Relaxed crystal structures

Ni6Si2B (P-62m), relaxed in r2SCAN:
{"group": "P-62m", "cell": {"a": 6.065, "c": 2.826}, "sites": [["Ni", "3f", 0.2451, 0, 0], ["Ni", "3g", 0.6107, 0, 0.5], ["Si", "2c", "1/3", "2/3", 0], ["B", "1b", 0, 0, 0.5]]}

Ni5Si2B (I4/mcm), relaxed in r2SCAN:
{"group": "I4/mcm", "cell": {"a": 8.518, "c": 4.43}, "sites": [["Ni", "16k", 0.0745, 0.2009, 0], ["Ni", "4b", 0, 0.5, 0.25], ["Si", "8h", 0.1635, 0.6635, 0], ["B", "4a", 0, 0, 0.25]]}

Ni4BeB (P4/nbm), relaxed in r2SCAN:
{"group": "P4/nbm", "origin": 1, "cell": {"a": 5.014, "c": 4.227}, "sites": [["Ni", "8m", 0.1645, 0.6645, 0.2417], ["B", "2a", 0, 0, 0], ["Be", "2b", 0, 0, 0.5]]}

Ni4BeB (I422), relaxed in r2SCAN:
{"group": "I422", "cell": {"a": 5.018, "c": 4.209}, "sites": [["Ni", "8j", 0.1645, 0.6645, 0.25], ["B", "2a", 0, 0, 0], ["Be", "2b", 0, 0, 0.5]]}

Ni5Be4B (P4/m), relaxed in r2SCAN:
{"group": "P4/m", "cell": {"a": 5.766, "c": 2.555}, "sites": [["B", "1a", 0, 0, 0], ["Be", "4j", 0.4093, 0.1991, 0], ["Ni", "4k", 0.0963, 0.2855, 0.5], ["Ni", "1d", 0.5, 0.5, 0.5]]}

Ni5Be4B (P4/mmm), relaxed in r2SCAN:
{"group": "P4/mmm", "cell": {"a": 2.54, "c": 13.181}, "sites": [["B", "1a", 0, 0, 0], ["Ni", "2h", 0.5, 0.5, 0.0898], ["Be", "2g", 0, 0, 0.1961], ["Ni", "2h", 0.5, 0.5, 0.296], ["Be", "2g", 0, 0, 0.3985], ["Ni", "1d", 0.5, 0.5, 0.5]]}

Ni5Be4B (C2/m), relaxed in r2SCAN:
{"group": "C2/m", "cell": {"a": 11.259, "b": 3.557, "c": 4.464, "beta": 108.62}, "sites": [["B", "2a", 0, 0, 0], ["Be", "4i", 0.2031, 0, 0.8012], ["Be", "4i", 0.3949, 0, 0.5811], ["Ni", "2c", 0, 0, 0.5], ["Ni", "4i", 0.1927, 0, 0.292], ["Ni", "4i", 0.407, 0, 0.0964]]}

Ni4BeB (P6222), relaxed in r2SCAN:
{"group": "P6_222", "cell": {"a": 4.167, "c": 10.633}, "sites": [["B", "3b", 0, 0, 0.5], ["Be", "3d", 0.5, 0, 0.5], ["Ni", "6f", 0.5, 0, 0.1103], ["Ni", "6i", 0.1624, 0.3248, 0]]}

Ni9Si4B2 (I-42m), relaxed in r2SCAN:
{"group": "I-42m", "cell": {"a": 8.579, "c": 4.124}, "sites": [["Ni", "16j", 0.0792, 0.7053, 0.2485], ["Ni", "2a", 0, 0, 0], ["Si", "8i", 0.157, 0.157, 0.2817], ["B", "4c", 0, 0.5, 0]]}
